Relaxed structures from a DFT study of these cases:
- butanethiol adsorbed on 4H-SiC(0001), with one H on each top Si atom
- the reaction Si-H* + BuSH → Si-SBu* + H2 (BuSH = butanethiol) on 4H-SiC(0001), with one H on each top Si atom

They can include metastable forms and reference structures, such as a clean host or a free molecule. Learned potentials proposed many of the starting structures, and made any amorphous part.

A slab (C52H32SSi48), relaxed in r2SCAN+rVV10 with the first 36 atoms held:
133
Lattice="10.6518 0 0 -5.3259 9.2248 0 0 0 32.5" pbc="T T F"
H 0 0 6
H 5.326 0 6
H 2.663 1.537 6
H 7.989 1.537 6
H 0 3.075 6
H 5.326 3.075 6
H -2.663 4.612 6
H 2.663 4.612 6
H 0 6.15 6
H 5.326 6.15 6
H -2.663 7.687 6
H 2.663 7.687 6
C 0 0 7.098
C 5.326 0 7.098
C 2.663 1.537 7.098
C 7.989 1.537 7.098
C 0 3.075 7.098
C 5.326 3.075 7.098
C -2.663 4.612 7.098
C 2.663 4.612 7.098
C 0 6.15 7.098
C 5.326 6.15 7.098
C -2.663 7.687 7.098
C 2.663 7.687 7.098
Si 3.551 0 7.729
Si 8.876 0 7.729
Si 0.888 1.537 7.729
Si 6.214 1.537 7.729
Si -1.775 3.075 7.729
Si 3.551 3.075 7.729
Si 0.888 4.612 7.729
Si 6.214 4.612 7.729
Si -1.775 6.15 7.729
Si 3.551 6.15 7.729
Si -4.438 7.687 7.729
Si 0.888 7.687 7.729
C 3.553 0 9.616
C 8.876 0.001 9.618
C 0.889 1.537 9.617
C 6.215 1.538 9.619
C -1.775 3.074 9.618
C 3.553 3.075 9.617
C 0.888 4.611 9.616
C 6.213 4.613 9.617
C -1.776 6.149 9.616
C 3.549 6.151 9.616
C -4.439 7.688 9.616
C 0.888 7.688 9.616
Si -0.001 0.001 10.247
Si 5.328 0 10.248
Si 2.665 1.537 10.245
Si 0 3.073 10.246
Si 5.328 3.075 10.249
Si 2.663 4.612 10.243
Si 7.988 4.611 10.246
Si 0 6.149 10.242
Si 5.324 6.151 10.244
Si -2.663 7.688 10.242
Si 2.662 7.688 10.247
Si 7.989 1.537 10.252
C -0.001 0.002 12.132
C 5.328 0 12.133
C 2.667 1.538 12.128
C 7.988 1.536 12.141
C 0 3.072 12.13
C 5.33 3.075 12.135
C 2.664 4.611 12.124
C 7.988 4.611 12.131
C 0 6.148 12.121
C 5.323 6.151 12.125
C -2.664 7.689 12.12
C 2.663 7.688 12.132
Si 1.777 0.001 12.76
Si 4.44 1.537 12.769
Si 9.763 1.537 12.775
Si 1.777 3.074 12.76
Si 7.104 3.074 12.776
Si -0.885 4.612 12.758
Si 4.438 4.613 12.761
Si 1.775 6.148 12.757
Si -3.553 6.153 12.753
Si -0.889 7.684 12.755
Si 4.438 7.688 12.766
Si 1.775 9.223 12.777
C 1.777 0.002 14.648
C -0.884 4.613 14.649
C 1.773 6.144 14.643
C -3.555 6.158 14.637
C -0.892 7.681 14.639
C 4.441 1.538 14.664
C 9.758 1.538 14.676
C 1.777 3.073 14.651
C 7.105 3.081 14.684
C 4.437 4.614 14.651
C 4.438 7.689 14.66
C 1.773 9.22 14.679
Si 2.662 1.536 15.271
Si 7.981 1.538 15.311
Si 0.004 3.078 15.268
Si 5.32 3.08 15.283
Si -2.658 4.636 15.257
Si 2.661 4.612 15.265
Si 5.327 6.15 15.266
Si 0 6.151 15.261
Si -2.663 7.689 15.26
Si 2.663 7.671 15.277
Si -5.319 9.223 15.283
Si -0.015 9.213 15.283
H -2.645 4.722 16.737
H 2.653 1.538 16.762
H 0.032 3.094 16.758
H 5.288 3.113 16.771
H 2.66 4.614 16.756
H 5.341 6.141 16.758
H 0.001 6.154 16.753
H 2.658 7.603 16.761
H -2.662 7.681 16.75
H -5.269 9.205 16.769
H -0.092 9.161 16.764
S 7.831 1.199 17.425
H -1.654 3.188 18.188
H 7.239 3.385 18.243
C 8.061 2.701 18.452
H 5.323 2.4 19.041
H 6.751 0.585 19.934
C 8.068 2.291 19.92
H 8.944 1.666 20.115
C 5.521 2.341 20.114
C 6.807 1.574 20.399
H 8.202 3.213 20.498
H 5.571 3.362 20.502
H 4.663 1.85 20.574
H 6.904 1.4 21.474

A slab (C52H32SSi48), relaxed in r2SCAN+rVV10 with the first 36 atoms held:
133
Lattice="10.6518 0 0 -5.3259 9.2248 0 0 0 32.5" pbc="T T F"
H 0 0 6
H 5.326 0 6
H 2.663 1.537 6
H 7.989 1.537 6
H 0 3.075 6
H 5.326 3.075 6
H -2.663 4.612 6
H 2.663 4.612 6
H 0 6.15 6
H 5.326 6.15 6
H -2.663 7.687 6
H 2.663 7.687 6
C 0 0 7.098
C 5.326 0 7.098
C 2.663 1.537 7.098
C 7.989 1.537 7.098
C 0 3.075 7.098
C 5.326 3.075 7.098
C -2.663 4.612 7.098
C 2.663 4.612 7.098
C 0 6.15 7.098
C 5.326 6.15 7.098
C -2.663 7.687 7.098
C 2.663 7.687 7.098
Si 3.551 0 7.729
Si 8.876 0 7.729
Si 0.888 1.537 7.729
Si 6.214 1.537 7.729
Si -1.775 3.075 7.729
Si 3.551 3.075 7.729
Si 0.888 4.612 7.729
Si 6.214 4.612 7.729
Si -1.775 6.15 7.729
Si 3.551 6.15 7.729
Si -4.438 7.687 7.729
Si 0.888 7.687 7.729
C 3.553 0 9.616
C 8.876 0.001 9.619
C 0.889 1.537 9.617
C 6.215 1.537 9.619
C 3.553 3.074 9.616
C 8.876 3.074 9.618
C 0.888 4.611 9.615
C 6.213 4.613 9.617
C -1.776 6.149 9.616
C 3.55 6.151 9.616
C -4.439 7.689 9.616
C 0.888 7.687 9.617
Si -0.001 0.001 10.248
Si 5.328 0 10.248
Si 2.665 1.537 10.244
Si 0 3.073 10.246
Si 5.328 3.075 10.248
Si 2.664 4.612 10.242
Si 7.988 4.611 10.246
Si 0 6.149 10.242
Si 5.325 6.151 10.245
Si -2.663 7.688 10.243
Si 2.663 7.689 10.248
Si 7.989 1.537 10.252
C -0.001 0.002 12.134
C 5.328 0 12.132
C 2.666 1.536 12.126
C 7.989 1.536 12.141
C 0 3.073 12.13
C 5.329 3.075 12.133
C 2.665 4.612 12.121
C 7.988 4.611 12.13
C -0.001 6.149 12.121
C 5.324 6.152 12.127
C -2.664 7.688 12.123
C 2.662 7.689 12.133
Si 1.777 0 12.762
Si -0.889 1.538 12.775
Si 4.44 1.537 12.767
Si 1.779 3.074 12.755
Si 7.103 3.073 12.775
Si -0.887 4.613 12.757
Si 4.439 4.614 12.76
Si 1.774 6.147 12.755
Si -3.552 6.152 12.757
Si -0.889 7.685 12.756
Si 4.438 7.689 12.769
Si 1.775 9.223 12.778
C 1.783 3.074 14.641
C -0.887 4.614 14.648
C 4.439 4.615 14.648
C 1.772 6.142 14.639
C -3.554 6.154 14.644
C -0.891 7.681 14.642
C 1.777 0 14.651
C -0.886 1.541 14.679
C 4.441 1.538 14.661
C 7.106 3.073 14.677
C 4.438 7.69 14.665
C 1.773 9.22 14.681
Si 2.663 1.538 15.268
Si 7.992 1.533 15.31
Si 0.015 3.085 15.26
Si 5.321 3.08 15.285
Si -2.661 4.624 15.258
Si 2.664 4.612 15.261
Si 5.327 6.148 15.27
Si 0.002 6.15 15.261
Si -2.663 7.686 15.263
Si 2.661 7.667 15.283
Si -5.319 9.223 15.286
Si -0.015 9.215 15.279
H 0.068 3.123 16.743
H -2.66 4.679 16.745
H 2.651 1.544 16.76
H 5.28 3.114 16.771
H 2.659 4.611 16.752
H 5.338 6.138 16.761
H 0.003 6.152 16.752
H 2.652 7.575 16.763
H -2.661 7.68 16.754
H -5.275 9.215 16.774
H -0.08 9.172 16.762
S 7.785 1.215 17.42
H -1.919 3.355 18.093
H -0.837 2 18.438
C 8.78 2.339 18.477
H 6.732 4.326 18.589
H 6.131 2.104 19.524
C 6.601 4.199 19.665
C 8.245 2.259 19.903
H 5.593 4.536 19.907
C 6.811 2.75 20.087
H 7.308 4.865 20.167
H 8.33 1.228 20.258
H 8.918 2.862 20.524
H 6.546 2.633 21.142
